Relaxed point defects in La10Bi8O27 (P1)

Each is one defect in a periodic cell, named by the atoms that it adds and removes. Nearby atoms may have rearranged, and its site needn't be the most stable one. Unless it was free, the lattice is the bulk crystal's, which may come from another functional.

Ru in place of one Bi atom (Bi15La20O54Ru, charge -3, atomic moments summing to 2 μB), relaxed in HSE06:
90
Lattice="-6.1621 10.194 0.0007 -6.1591 3.0633 9.7539 10.2823 10.1937 -0.0008" pbc="T T T"
La -6.161 10.185 0.027
La 2.06 10.179 0.008
O -2.068 7.982 0.517
O 6.126 8.067 0.51
O 6.149 14.412 0.64
O 0.01 4.187 0.665
O 2.06 7.847 0.715
O -2.083 14.359 0.749
O -4.071 11.345 0.785
O -0.076 11.34 0.821
O 4.156 11.326 0.797
O 8.169 11.348 0.835
O 2.162 14.398 0.829
O 4.105 18.079 0.751
O 1.781 16.86 2.278
O -3.991 6.546 2.373
O -0.196 6.575 2.36
O 4.372 6.565 2.364
O -2.062 10.345 2.435
O -6.177 10.418 2.442
O 2.001 10.399 2.431
O 6.17 10.477 2.512
Bi -3.683 4.486 2.673
Bi -0.202 4.527 2.7
Bi -2.178 14.781 2.767
Bi 2.005 14.894 2.845
O 2.019 5.089 2.853
La -2.083 7.973 2.932
Bi -0.032 11.053 2.934
La -0.022 18.302 2.947
La 2.024 7.746 3.008
Bi -4.11 11.078 2.951
Bi 4.082 11.135 2.953
Bi 8.229 11.106 2.951
La 4.129 17.915 3.019
O 3.862 15.409 3.455
O -4.167 9.085 3.694
O 4.046 9.142 3.689
O 0.006 9.104 3.799
O 2.099 19.351 3.821
O -2.084 7.443 5.403
O 2.11 7.462 5.386
O -0.057 17.673 5.376
O -6.098 7.461 5.539
O -4.11 11.23 5.979
O 4.101 11.279 6.02
La -4.094 8.834 6.214
Bi 4.15 15.649 6.223
La -2.083 19.03 6.232
Bi -2.034 5.456 6.263
La 0.013 8.541 6.281
Bi -0.11 15.691 6.251
La 2.053 18.746 6.267
Bi -6.153 12.041 6.519
Bi -2.072 12.022 6.493
Bi 2.055 12.046 6.509
Bi -0.011 22.215 6.507
O 2.026 16.322 6.737
O -4.076 6.098 6.803
Ru -4.07 16.294 6.778
O -6.428 10.008 6.895
O -1.79 9.99 6.886
O 1.788 10.017 6.901
O -6.144 16.388 6.852
O -2.049 16.496 6.899
O 0.252 20.184 6.888
O -8.224 12.69 7.055
O -0.009 12.696 7.05
O -6.178 5.191 8.406
O -8.186 15.502 8.388
O -0.008 15.514 8.368
O -4.107 8.641 8.549
O -4.098 15.296 8.453
O -10.533 12.228 8.572
O -5.926 12.219 8.588
O -2.312 12.22 8.552
O 2.308 12.261 8.567
O -2.036 18.931 8.602
O -8.213 8.541 8.663
O -0.012 8.58 8.753
La -4.122 6.364 9.239
La -6.127 16.524 9.273
La 2.066 16.527 9.258
La -2.06 16.616 9.288
La -8.237 13.22 9.448
La -0.035 13.262 9.424
La -6.178 9.823 9.464
La -2.023 9.837 9.475
La 0.007 20.002 9.481
La -4.13 20.059 9.469

Ge in place of one Bi atom (Bi15GeLa20O54, charge +1), loosely relaxed in r2SCAN:
90
Lattice="-6.1621 10.194 0.0007 -6.1591 3.0633 9.7539 10.2823 10.1937 -0.0008" pbc="T T T"
O 6.11 8 0.534
O -2.007 7.977 0.646
O 0.002 4.253 0.742
O 1.989 7.93 0.674
O -2.064 14.446 0.702
O 4.174 18.066 0.727
O 4.113 11.322 0.767
O 8.217 11.319 0.757
O -4.084 11.396 0.803
O -0.036 11.414 0.842
O 2.065 14.315 0.828
O 6.103 14.34 0.826
O 4.156 6.625 2.404
O -6.172 10.39 2.413
O 2.036 10.421 2.415
O 6.156 10.451 2.396
O 1.842 16.792 2.365
O -3.877 6.515 2.489
O -0.063 6.589 2.514
O -2.041 10.458 2.464
Bi -2.05 14.791 2.729
Bi 0.013 4.558 2.777
Bi 2.062 14.802 2.822
Bi 8.209 11.137 2.915
Bi 4.127 11.171 2.915
Bi 6.105 14.711 2.855
La -0.03 18.285 2.945
La 2.051 7.978 3.003
La -2.038 8.058 3.03
Bi -4.148 11.147 2.98
Bi 0.013 11.161 2.967
La 4.11 18.099 3.04
O 4.088 15.234 3.139
O -4.091 14.724 3.168
O -4.135 9.142 3.75
O 4.078 9.223 3.816
O 2.059 19.366 3.794
O 0.032 9.214 3.854
O 2.076 7.394 5.394
O -2.069 7.492 5.434
O -0.047 17.643 5.359
O -6.168 7.497 5.469
O -4.21 11.395 6.06
O -8.749 12.128 6.09
Bi -2.107 5.503 6.249
La -4.138 8.849 6.247
O 4.603 12.231 6.215
Bi -4.108 15.625 6.247
Bi -0.012 15.648 6.243
La 0.033 8.605 6.276
Bi 4.149 15.678 6.253
La -2.059 18.845 6.272
La 1.988 18.832 6.272
Bi -6.268 11.992 6.441
Bi -2.062 12.048 6.457
Bi 2.16 12.091 6.518
O -4.109 6.234 6.808
O 2.046 10.013 6.778
O -6.163 16.362 6.774
O -2.07 16.364 6.796
O 2.039 16.365 6.771
O -1.851 10.007 6.864
Ge 0.002 21.905 6.872
O -6.417 9.974 6.955
O 0.084 12.628 6.951
O -0.044 20.098 7.022
O -6.16 5.233 8.411
O -8.221 15.422 8.382
O -4.126 15.402 8.401
O -0.009 15.494 8.377
O -2.277 12.292 8.52
O -6.17 12.372 8.506
O -4.116 8.683 8.597
O -10.22 12.182 8.622
O 2.298 12.207 8.601
O -2.118 18.784 8.645
O -8.28 8.56 8.698
O 0.073 8.591 8.658
La -6.157 16.53 9.24
La -4.12 6.397 9.252
La -2.077 16.523 9.281
La 2.063 16.497 9.252
La -2.066 9.875 9.442
La 0.008 13.225 9.436
La -6.219 9.855 9.488
La -4.088 20.026 9.469
La 0.028 19.956 9.59
La -12.26 13.228 9.696
La -8.232 13.274 9.68
La -4.144 13.26 9.703

Ge in place of one Bi atom (Bi15GeLa20O54, atomic moments summing to 0.6 μB), loosely relaxed in r2SCAN:
90
Lattice="-6.1621 10.194 0.0007 -6.1591 3.0633 9.7539 10.2823 10.1937 -0.0008" pbc="T T T"
O 6.116 7.979 0.527
O -1.985 7.991 0.639
O -0.018 4.279 0.722
O 1.974 7.923 0.664
O -2.051 14.45 0.673
O 2.064 14.377 0.719
O 4.185 18.065 0.719
O 4.116 11.316 0.766
O 8.21 11.32 0.759
O -4.086 11.393 0.813
O 6.049 14.338 0.846
O -0.022 11.415 0.852
O 1.901 16.814 2.328
O 4.147 6.629 2.385
O -6.185 10.393 2.413
O 2.05 10.401 2.416
O 6.16 10.394 2.377
O -3.842 6.52 2.456
O -0.076 6.607 2.503
O -2.037 10.468 2.473
Bi -1.955 14.776 2.719
Bi 0.007 4.565 2.776
Bi 1.948 14.765 2.759
Bi 4.138 11.146 2.913
Bi 8.196 11.114 2.915
Bi 6.038 14.736 2.885
La -0.017 18.22 2.934
La 2.06 7.935 2.993
La -2.035 8.058 3.026
Bi -4.156 11.145 2.987
Bi 0.029 11.155 2.973
La 4.092 18.046 3.041
O -4.106 14.749 3.099
O 4.075 15.371 3.196
O -4.139 9.138 3.751
O 4.085 9.196 3.819
O 2.057 19.348 3.813
O 0.04 9.207 3.855
O 2.076 7.387 5.398
O -2.072 7.491 5.437
O -0.044 17.633 5.375
O -6.169 7.508 5.502
O -4.211 11.388 6.075
O -8.731 12.191 6.149
La -4.142 8.847 6.245
O 4.626 12.321 6.25
Bi -4.115 15.613 6.241
Bi -0.012 15.636 6.246
Bi -2.108 5.498 6.256
La 0.038 8.605 6.27
Bi 4.148 15.677 6.258
La -2.054 18.833 6.26
La 1.985 18.824 6.281
Bi -6.274 12.001 6.443
Bi -2.067 12.046 6.458
Bi 2.164 12.096 6.526
O -4.106 6.23 6.821
O 2.062 10.015 6.755
O -6.162 16.365 6.779
O -2.074 16.353 6.793
O 2.033 16.36 6.783
O -1.851 10.006 6.851
Ge 0.009 21.939 6.891
O -6.432 9.987 6.966
O 0.086 12.608 6.951
O -0.048 20.132 6.984
O -6.166 5.238 8.429
O -8.222 15.419 8.389
O -4.124 15.378 8.394
O -0.009 15.474 8.384
O -2.27 12.284 8.524
O -6.167 12.397 8.501
O 0.06 8.602 8.639
O -4.109 8.681 8.593
O 2.297 12.205 8.607
O -2.092 18.789 8.628
O -8.305 8.556 8.7
O -10.219 12.176 8.652
La -4.121 6.408 9.279
La -2.078 16.521 9.28
La 2.057 16.497 9.265
La -6.154 16.55 9.256
La 0.009 13.208 9.449
La -6.216 9.853 9.5
La -2.054 9.85 9.45
La -4.076 20.006 9.494
La 0.018 19.948 9.59
La -12.261 13.226 9.7
La -8.225 13.285 9.683
La -4.141 13.254 9.704

Ge in place of one Bi atom (Bi15GeLa20O54, charge -1), loosely relaxed in r2SCAN:
90
Lattice="-6.1621 10.194 0.0007 -6.1591 3.0633 9.7539 10.2823 10.1937 -0.0008" pbc="T T T"
O 6.127 7.966 0.526
O -1.955 8.018 0.615
O -2.076 14.445 0.642
O 2.039 14.383 0.649
O -0.031 4.303 0.699
O 1.972 7.917 0.655
O 4.184 18.056 0.725
O 4.12 11.307 0.767
O 8.199 11.318 0.765
O -4.084 11.39 0.815
O -0.013 11.415 0.851
O 5.982 14.369 0.862
O 1.946 16.792 2.343
O -3.746 6.54 2.372
O 4.144 6.624 2.375
O -6.185 10.41 2.416
O 2.056 10.39 2.411
O 6.159 10.364 2.374
O -0.079 6.633 2.485
O -2.024 10.481 2.472
Bi 1.654 14.722 2.701
Bi -1.868 14.754 2.699
Bi -0.024 4.579 2.77
Bi 4.143 11.136 2.918
Bi 8.193 11.094 2.923
Bi 6.114 14.774 2.923
La -0.006 18.181 2.921
La 2.069 7.905 2.984
La -2.021 8.073 3.014
Bi -4.158 11.147 2.993
Bi 0.045 11.159 2.974
O -4.16 14.748 3.087
La 4.097 17.967 3.06
O 4.276 15.493 3.488
O -4.135 9.135 3.752
O 4.087 9.179 3.816
O 2.061 19.326 3.813
O 0.055 9.215 3.864
O 2.08 7.387 5.4
O -2.07 7.492 5.431
O -0.051 17.629 5.371
O -6.18 7.538 5.558
O -4.211 11.392 6.075
O -8.735 12.185 6.145
La -4.145 8.847 6.24
O 4.624 12.299 6.238
Bi -4.11 15.607 6.238
Bi 4.136 15.678 6.213
Bi -2.107 5.497 6.25
La 0.04 8.605 6.266
Bi -0.016 15.64 6.261
La -2.052 18.828 6.255
La 1.979 18.829 6.283
Bi -6.273 12.01 6.435
Bi -2.065 12.049 6.46
Bi 2.17 12.1 6.528
O -4.109 6.219 6.799
O -1.851 10.008 6.837
O 2.064 10.016 6.754
O -6.158 16.365 6.775
O -2.074 16.357 6.805
O 2.015 16.371 6.788
Ge 0.006 21.933 6.895
O -6.44 10.004 6.972
O 0.088 12.612 6.951
O -0.05 20.127 6.982
O -6.177 5.231 8.442
O -8.23 15.413 8.379
O -4.125 15.36 8.39
O -0.013 15.466 8.395
O -2.267 12.277 8.527
O -6.161 12.428 8.483
O 0.038 8.613 8.628
O -4.107 8.68 8.582
O -10.222 12.184 8.649
O 2.299 12.201 8.611
O -2.099 18.796 8.619
O -8.315 8.554 8.703
La -4.142 6.403 9.273
La -2.089 16.534 9.305
La 2.064 16.494 9.264
La -6.16 16.566 9.266
La -2.052 9.83 9.455
La -6.219 9.851 9.503
La 0.008 13.202 9.457
La -4.068 19.993 9.505
La 0.017 19.938 9.598
La -12.266 13.233 9.709
La -8.222 13.298 9.676
La -4.139 13.253 9.701

Ge in place of one Bi atom (Bi15GeLa20O54, charge +1), relaxed in HSE06:
90
Lattice="-6.1621 10.194 0.0007 -6.1591 3.0633 9.7539 10.2823 10.1937 -0.0008" pbc="T T T"
O 6.105 8.007 0.545
O -1.998 7.979 0.643
O 0.023 4.254 0.747
O 1.991 7.943 0.674
O -2.078 14.443 0.712
O 4.179 18.076 0.73
O 4.117 11.312 0.763
O 8.214 11.312 0.764
O -4.089 11.379 0.801
O -0.043 11.402 0.834
O 2.072 14.316 0.83
O 6.097 14.359 0.818
O 4.143 6.618 2.409
O -6.174 10.382 2.407
O -2.043 10.444 2.445
O 2.031 10.427 2.407
O 6.157 10.443 2.395
O 1.846 16.792 2.363
O -3.883 6.528 2.467
O -0.05 6.586 2.514
Bi -2.062 14.792 2.726
Bi 0.031 4.565 2.77
Bi 6.099 14.738 2.831
Bi 2.066 14.812 2.808
Bi 0.003 11.148 2.945
Bi 8.201 11.122 2.91
Bi 4.134 11.161 2.898
La -0.029 18.291 2.944
La 2.05 8.008 2.997
La -2.041 8.061 3.021
Bi -4.145 11.126 2.959
La 4.107 18.117 3.036
O 4.084 15.2 3.149
O -4.087 14.681 3.16
O -4.138 9.14 3.736
O 0.022 9.217 3.843
O 4.083 9.226 3.797
O 2.06 19.362 3.786
O 2.078 7.402 5.402
O -2.073 7.492 5.439
O -0.041 17.641 5.369
O -6.168 7.497 5.476
O -4.21 11.383 6.086
O -8.741 12.115 6.116
O 4.603 12.215 6.223
Bi -2.109 5.518 6.256
La 0.029 8.599 6.281
La -4.14 8.852 6.251
Bi -4.106 15.654 6.267
Bi -0.012 15.669 6.258
Bi 4.149 15.695 6.267
La -2.05 18.842 6.271
La 1.992 18.826 6.281
Bi -6.263 11.971 6.45
Bi -2.062 12.029 6.479
Bi 2.153 12.083 6.537
O -4.109 6.233 6.811
O 2.048 10.009 6.781
O -6.165 16.372 6.781
O -2.067 16.378 6.805
O 2.038 16.381 6.783
O -1.85 10 6.879
Ge 0.001 21.908 6.862
O -6.418 9.967 6.964
O 0.085 12.6 6.973
O -0.037 20.106 7.014
O -6.168 5.251 8.413
O -8.222 15.437 8.375
O -4.125 15.424 8.405
O -0.003 15.507 8.378
O -2.281 12.283 8.528
O -6.171 12.369 8.503
O -4.104 8.673 8.589
O -10.234 12.183 8.609
O 2.302 12.199 8.607
O -2.128 18.783 8.637
O -8.273 8.556 8.7
O 0.077 8.583 8.658
La -4.119 6.392 9.24
La -6.164 16.529 9.234
La 2.066 16.498 9.249
La -2.073 16.531 9.279
La -2.063 9.876 9.448
La 0.008 13.22 9.435
La -6.206 9.856 9.48
La -4.089 20.034 9.474
La 0.029 19.97 9.57
La -12.268 13.23 9.706
La -8.239 13.272 9.672
La -4.145 13.264 9.706

Ge in place of one Bi atom (Bi15GeLa20O54, atomic moments summing to 0.6 μB), relaxed in HSE06:
90
Lattice="-6.1621 10.194 0.0007 -6.1591 3.0633 9.7539 10.2823 10.1937 -0.0008" pbc="T T T"
O 6.109 7.994 0.534
O -2.004 7.996 0.634
O 0.022 4.261 0.744
O 1.986 7.932 0.673
O -2.072 14.451 0.688
O 4.199 18.074 0.726
O 4.118 11.309 0.77
O 8.207 11.31 0.769
O -4.088 11.377 0.813
O -0.03 11.397 0.846
O 2.068 14.361 0.751
O 6.051 14.371 0.827
O 1.902 16.82 2.319
O 4.157 6.628 2.381
O -6.182 10.381 2.416
O 2.04 10.396 2.41
O 6.158 10.393 2.386
O -3.843 6.535 2.452
O -0.087 6.613 2.483
O -2.036 10.451 2.455
Bi -1.956 14.784 2.724
Bi 0.039 4.588 2.78
Bi 1.938 14.791 2.766
Bi 4.137 11.133 2.909
Bi 8.194 11.095 2.918
Bi 6.03 14.76 2.856
La -0.018 18.229 2.934
La 2.06 7.942 2.995
La -2.04 8.06 3.022
Bi -4.152 11.119 2.973
Bi 0.022 11.145 2.959
La 4.091 18.044 3.035
O -4.098 14.84 3.146
O 4.073 15.355 3.174
O -4.14 9.136 3.744
O 0.033 9.208 3.846
O 4.084 9.193 3.8
O 2.061 19.338 3.802
O 2.078 7.399 5.42
O -2.071 7.489 5.447
O -0.041 17.638 5.385
O -6.167 7.505 5.508
O -4.207 11.38 6.09
O -8.723 12.108 6.141
O 4.628 12.2 6.188
Bi -2.104 5.512 6.264
La 0.034 8.603 6.274
La -4.14 8.849 6.254
Bi -4.107 15.642 6.266
Bi -0.013 15.663 6.261
Bi 4.146 15.696 6.272
La -2.05 18.841 6.266
La 1.991 18.823 6.291
Bi -6.266 11.973 6.46
Bi -2.063 12.027 6.485
Bi 2.152 12.09 6.542
O -4.104 6.229 6.823
O 2.051 10.016 6.76
O -6.162 16.377 6.795
O -2.068 16.375 6.809
O 2.034 16.379 6.796
O -1.848 9.999 6.874
Ge 0.008 21.903 6.87
O -6.418 9.971 6.977
O 0.088 12.591 6.978
O -0.035 20.101 7.026
O -6.172 5.25 8.426
O -8.218 15.437 8.385
O -4.125 15.408 8.407
O -0.005 15.496 8.386
O -2.278 12.278 8.534
O -6.169 12.379 8.509
O 0.068 8.591 8.644
O -4.106 8.672 8.589
O -10.239 12.197 8.61
O 2.31 12.195 8.612
O -2.126 18.789 8.627
O -8.277 8.551 8.714
La -4.118 6.402 9.263
La -2.079 16.537 9.287
La 2.061 16.498 9.265
La -6.155 16.551 9.269
La -6.214 9.847 9.5
La -2.057 9.855 9.463
La 0.005 13.212 9.451
La -4.087 20.015 9.49
La 0.023 19.965 9.589
La -12.267 13.228 9.723
La -8.236 13.285 9.679
La -4.141 13.259 9.711

Ge in place of one Bi atom (Bi15GeLa20O54, charge -1), loosely relaxed in HSE06:
90
Lattice="-6.1621 10.194 0.0007 -6.1591 3.0633 9.7539 10.2823 10.1937 -0.0008" pbc="T T T"
O 6.115 7.97 0.53
O -1.938 8.026 0.613
O -2.074 14.451 0.646
O -0.009 4.3 0.707
O 1.979 7.928 0.664
O 2.03 14.384 0.654
O 4.173 18.05 0.729
O 4.115 11.302 0.768
O 8.196 11.303 0.765
O -4.084 11.372 0.81
O -0.012 11.407 0.846
O 5.962 14.392 0.855
O -3.742 6.568 2.338
O 1.927 16.789 2.336
O 4.145 6.624 2.369
O -6.186 10.398 2.408
O 2.05 10.39 2.403
O 6.155 10.357 2.371
O -0.07 6.635 2.482
O -2.019 10.469 2.451
Bi 1.619 14.734 2.686
Bi -1.879 14.768 2.688
Bi 0.002 4.594 2.761
Bi 4.142 11.123 2.906
Bi 8.192 11.069 2.912
Bi 6.123 14.818 2.896
La -0.013 18.183 2.917
La 2.069 7.919 2.985
La -2.015 8.074 3.004
Bi -4.157 11.115 2.971
Bi 0.04 11.152 2.959
O -4.153 14.772 3.089
La 4.093 17.958 3.053
O 4.315 15.521 3.504
O -4.128 9.128 3.743
O 4.085 9.179 3.796
O 2.056 19.313 3.799
O 0.051 9.222 3.855
O 2.08 7.39 5.407
O -2.061 7.49 5.435
O -0.056 17.625 5.38
O -6.179 7.541 5.564
O -4.21 11.375 6.101
La -4.139 8.842 6.248
O -8.738 12.188 6.176
O 4.624 12.276 6.243
Bi 4.143 15.697 6.22
Bi -2.1 5.51 6.259
La 0.043 8.602 6.268
Bi -4.107 15.63 6.257
Bi -0.023 15.654 6.275
La -2.057 18.834 6.257
La 1.982 18.813 6.29
Bi -6.268 11.984 6.45
Bi -2.065 12.029 6.484
Bi 2.162 12.089 6.547
O 2.055 10.014 6.748
O -4.101 6.216 6.8
O -6.153 16.379 6.783
O -2.076 16.376 6.815
O 2.008 16.377 6.792
O -1.844 10 6.851
Ge 0.002 21.932 6.892
O -6.441 9.991 6.985
O 0.086 12.584 6.973
O -0.042 20.127 6.975
O -6.179 5.244 8.441
O -8.225 15.436 8.376
O -4.125 15.382 8.393
O -0.014 15.479 8.398
O -2.274 12.269 8.535
O -6.146 12.423 8.483
O 0.038 8.606 8.625
O -4.095 8.67 8.579
O -10.239 12.179 8.645
O 2.297 12.189 8.618
O -2.119 18.792 8.613
O -8.311 8.544 8.704
La -4.137 6.402 9.257
La -2.094 16.545 9.307
La 2.071 16.49 9.258
La -6.159 16.572 9.265
La -6.212 9.849 9.507
La -2.05 9.832 9.458
La 0 13.196 9.456
La -4.077 19.99 9.508
La 0.015 19.948 9.583
La -12.273 13.22 9.721
La -8.219 13.294 9.665
La -4.139 13.257 9.703

Mn in place of one Bi atom (Bi15La20MnO54, charge +4), relaxed in r2SCAN:
90
Lattice="-6.1621 10.194 0.0007 -6.1591 3.0633 9.7539 10.2823 10.1937 -0.0008" pbc="T T T"
La -1.984 10.287 0.01
La -0.02 0.041 0.056
O 6.131 7.99 0.549
O -2.108 8.011 0.588
O -0.023 4.258 0.708
O 1.979 7.909 0.656
O -2.083 14.435 0.706
O 4.269 18.121 0.71
O -4.086 11.308 0.809
O 4.12 11.337 0.79
O 8.204 11.342 0.817
O 2.102 14.396 0.776
O 6.105 14.367 0.826
O -0.009 11.409 0.882
O -0.119 6.606 2.425
O 4.183 6.612 2.402
O 2.059 10.376 2.419
O 6.148 10.412 2.401
O 1.903 16.822 2.364
O -3.896 6.506 2.477
O -6.205 10.416 2.475
O -2.014 10.471 2.498
Bi -0.016 4.58 2.746
Bi -2.082 14.778 2.738
Bi 2.066 14.817 2.79
Bi 4.108 11.131 2.927
Bi 6.103 14.696 2.869
La 2.037 7.912 2.984
La -2.049 8.054 3.021
Bi -4.129 11.137 2.992
Bi 0.055 11.14 3.016
Bi 8.179 11.11 2.966
La 4.125 18.089 3.031
La -0.025 18.251 2.958
O -4.13 14.854 3.15
O 4.091 15.185 3.195
O -4.139 9.148 3.762
O 0.037 9.175 3.846
O 4.081 9.185 3.836
O 2.056 19.347 3.842
O 2.053 7.361 5.414
O -2.081 7.466 5.427
O -6.151 7.44 5.472
O -0.041 17.663 5.454
O -8.958 12.323 6.015
O -4.202 11.416 6.079
O 4.857 12.401 6.068
La -2.145 18.725 6.22
La 2.07 18.692 6.237
Bi -2.094 5.491 6.27
La 0.01 8.595 6.266
La -4.111 8.787 6.255
Bi -4.147 15.582 6.269
Bi -0.026 15.627 6.257
Bi 4.179 15.631 6.28
Bi -6.173 11.954 6.464
Bi -2.06 12.04 6.471
Bi 2.07 12.093 6.575
O -4.1 6.227 6.834
O 2.021 10.015 6.777
O -2.097 16.313 6.788
O 2.076 16.291 6.76
O -6.186 16.364 6.8
O -0.04 20.368 6.801
Mn 0.009 22.009 6.788
O -6.43 9.956 6.942
O -1.876 9.997 6.858
O 0.093 12.629 6.92
O -6.159 5.193 8.434
O -10.232 12.297 8.358
O -8.22 15.403 8.403
O -4.134 15.405 8.42
O -0.006 15.474 8.379
O -2.237 12.298 8.534
O -6.135 12.367 8.512
O -8.378 8.552 8.628
O -4.133 8.666 8.595
O 2.297 12.218 8.632
O -2.019 18.815 8.587
O 0.076 8.602 8.661
La -4.121 6.39 9.272
La -6.148 16.547 9.27
La -2.072 16.527 9.276
La 2.053 16.497 9.251
La -6.189 9.846 9.489
La -2.063 9.857 9.458
La -0.016 13.23 9.511
La -4.119 20.018 9.485
La -4.121 13.261 9.712
La 0.026 19.87 9.689

Mn in place of one Bi atom (Bi15La20MnO54, charge +2, atomic moments summing to 1.9 μB), relaxed in r2SCAN:
90
Lattice="-6.1621 10.194 0.0007 -6.1591 3.0633 9.7539 10.2823 10.1937 -0.0008" pbc="T T T"
O 6.121 8.001 0.54
O -2.025 7.984 0.621
O 0.014 4.242 0.743
O 1.996 7.92 0.67
O -2.085 14.431 0.71
O 4.185 18.077 0.722
O -4.085 11.35 0.789
O 4.115 11.328 0.773
O 8.211 11.32 0.774
O -0.033 11.394 0.84
O 2.07 14.345 0.81
O 6.103 14.357 0.816
O 4.187 6.622 2.395
O -6.183 10.397 2.424
O 2.043 10.405 2.412
O 6.154 10.441 2.389
O 1.861 16.801 2.376
O -3.897 6.526 2.471
O -0.094 6.594 2.475
O -2.036 10.453 2.455
Bi -2.058 14.79 2.737
Bi 0.016 4.568 2.777
Bi 6.106 14.717 2.848
Bi 2.058 14.804 2.812
Bi 8.2 11.13 2.926
Bi 4.119 11.164 2.917
La 2.051 7.949 2.998
La -2.045 8.055 3.02
Bi -4.139 11.139 2.966
Bi 0.023 11.149 2.969
La 4.109 18.098 3.037
La -0.024 18.28 2.954
O -4.097 14.859 3.191
O 4.086 15.206 3.163
O -4.139 9.151 3.754
O 0.03 9.197 3.842
O 4.08 9.213 3.817
O 2.06 19.368 3.819
O 2.074 7.4 5.412
O -2.076 7.484 5.427
O -0.043 17.665 5.399
O -6.166 7.48 5.471
O -4.207 11.427 6.061
O -8.862 12.197 6.146
Bi -2.105 5.494 6.24
La -4.128 8.819 6.248
O 4.734 12.231 6.195
Bi -0.019 15.653 6.249
La 0.02 8.603 6.266
Bi -4.116 15.623 6.254
Bi 4.156 15.663 6.256
La -2.083 18.826 6.255
La 2.02 18.784 6.269
Bi -6.217 11.972 6.443
Bi -2.062 12.044 6.461
Bi 2.105 12.102 6.539
O -4.106 6.236 6.808
O 2.024 10.023 6.771
O 2.049 16.349 6.77
O -6.173 16.364 6.775
O -2.076 16.365 6.797
O -6.412 9.966 6.946
O -1.866 10.004 6.856
O 0.088 12.628 6.916
Mn 0.003 21.912 6.886
O -0.02 20.179 6.998
O -6.162 5.215 8.415
O -8.222 15.416 8.375
O -4.128 15.409 8.408
O -0.007 15.486 8.378
O -2.256 12.295 8.523
O -6.141 12.37 8.498
O -4.113 8.671 8.592
O -10.25 12.16 8.566
O 2.288 12.214 8.609
O -2.102 18.797 8.625
O -8.289 8.555 8.687
O 0.063 8.589 8.657
La -4.121 6.384 9.249
La -6.161 16.527 9.248
La -2.076 16.529 9.281
La 2.065 16.493 9.254
La -2.057 9.868 9.448
La -6.203 9.844 9.49
La -0.005 13.232 9.471
La -4.1 20.026 9.485
La 0.026 19.941 9.602
La -12.292 13.245 9.729
La -8.205 13.287 9.679
La -4.132 13.261 9.704

Mn in place of one Bi atom (Bi15La20MnO54, charge +3, atomic moments summing to 1 μB), relaxed in r2SCAN:
90
Lattice="-6.1621 10.194 0.0007 -6.1591 3.0633 9.7539 10.2823 10.1937 -0.0008" pbc="T T T"
La 0 0.015 0.012
O 6.126 8 0.545
O -2.06 8.001 0.602
O -0.004 4.25 0.728
O 1.989 7.915 0.664
O -2.083 14.434 0.709
O 4.22 18.098 0.712
O -4.087 11.324 0.795
O 4.118 11.335 0.782
O 8.209 11.326 0.792
O 2.086 14.369 0.794
O 6.103 14.369 0.813
O -0.022 11.402 0.859
O 4.183 6.619 2.4
O -6.195 10.404 2.444
O 2.051 10.395 2.416
O 6.15 10.43 2.395
O 1.881 16.815 2.368
O -3.898 6.523 2.466
O -0.105 6.6 2.453
O -2.025 10.463 2.474
Bi -2.069 14.785 2.739
Bi 0 4.574 2.764
Bi 6.107 14.714 2.85
Bi 2.063 14.814 2.801
Bi 8.191 11.122 2.941
Bi 4.112 11.153 2.92
La 2.043 7.933 2.988
La -2.045 8.056 3.018
Bi -4.134 11.135 2.976
Bi 0.038 11.144 2.99
La 4.117 18.094 3.031
La -0.025 18.269 2.955
O -4.113 14.846 3.175
O 4.09 15.2 3.176
O -4.139 9.149 3.756
O 0.033 9.189 3.845
O 4.08 9.203 3.825
O 2.058 19.361 3.831
O 2.064 7.381 5.413
O -2.08 7.475 5.425
O -0.041 17.666 5.43
O -6.16 7.462 5.473
O -4.195 11.413 6.063
O -8.907 12.224 6.117
O 4.789 12.281 6.174
La -2.12 18.771 6.232
Bi -2.1 5.493 6.252
La 0.014 8.598 6.267
La -4.117 8.802 6.252
Bi -4.132 15.604 6.262
Bi -0.023 15.642 6.255
Bi 4.167 15.649 6.267
La 2.051 18.735 6.25
Bi -6.173 11.969 6.449
Bi -2.062 12.039 6.468
Bi 2.063 12.102 6.549
O -4.104 6.233 6.82
O 2.016 10.023 6.765
O -2.087 16.341 6.791
O 2.063 16.324 6.766
O -6.181 16.363 6.785
Mn 0.005 21.945 6.848
O -6.421 9.968 6.938
O -1.866 9.999 6.86
O 0.077 12.635 6.928
O -0.025 20.262 6.929
O -6.161 5.204 8.424
O -8.221 15.411 8.388
O -4.13 15.408 8.413
O -0.006 15.483 8.379
O -10.243 12.201 8.473
O -2.253 12.295 8.529
O -6.132 12.374 8.5
O -4.121 8.669 8.592
O 2.292 12.218 8.61
O -2.067 18.808 8.601
O -8.325 8.557 8.659
O 0.074 8.594 8.658
La -4.121 6.388 9.261
La -6.154 16.54 9.257
La -2.076 16.531 9.278
La 2.06 16.497 9.253
La -6.198 9.847 9.487
La -2.057 9.864 9.453
La -0.016 13.232 9.49
La -4.104 20.023 9.481
La 0.026 19.915 9.635
La -8.168 13.325 9.724
La -4.126 13.261 9.709
